Relaxed structures from a DFT study of gaseous MoCpMe; name: (cyclopentadienyl)(methyl)molybdenum

They can include metastable forms and fragments. An ion may have rearranged or come apart. Learned potentials proposed many of the starting structures.

The neutral form of MoCpMe (6 C, 8 H and 1 Mo atoms, triplet), relaxed in ωB97X-D3(BJ):
15
pbc="F F F"
Mo -0.394 0.289 0.411
C 1.478 -1.014 0.386
C 1.919 0.276 0.013
C 1.191 0.698 -1.129
C 0.29 -0.365 -1.509
C 0.467 -1.44 -0.547
H 1.837 -1.585 1.242
H 2.638 0.882 0.566
H 1.315 1.65 -1.645
H -0.323 -0.396 -2.409
H 0.005 -2.426 -0.584
C -2.347 0.767 1.168
H -2.356 0.543 2.255
H -3.214 0.26 0.716
H -2.506 1.86 1.066

The cation of MoCpMe (6 C, 8 H and 1 Mo atoms, charge +1, quartet), relaxed in ωB97X-D3(BJ):
15
pbc="F F F"
Mo -0.394 0.303 0.607
C 1.143 0.656 -1.03
C 0.303 -0.444 -1.385
C 0.535 -1.481 -0.432
C 1.559 -1.039 0.465
C 1.935 0.268 0.094
H 1.196 1.613 -1.553
H -0.4 -0.478 -2.22
H 0.042 -2.455 -0.413
H 1.955 -1.61 1.307
H 2.673 0.894 0.599
C -2.372 0.849 0.886
H -2.702 0.261 1.773
H -3.138 0.746 0.103
H -2.336 1.916 1.2

The anion of MoCpMe (6 C, 8 H and 1 Mo atoms, charge -1, doublet), relaxed in ωB97X-D3(BJ):
15
pbc="F F F"
Mo -0.581 0.206 0.34
C 1.501 -0.957 0.413
C 1.697 0.411 0.092
C 0.964 0.703 -1.116
C 0.292 -0.523 -1.519
C 0.632 -1.535 -0.547
H 1.88 -1.457 1.306
H 2.32 1.11 0.652
H 1.023 1.63 -1.688
H -0.245 -0.693 -2.453
H 0.303 -2.575 -0.558
C -2.343 0.963 0.967
H -2.489 -0.148 1.251
H -3.318 1.454 1.091
H -1.638 1.412 1.765
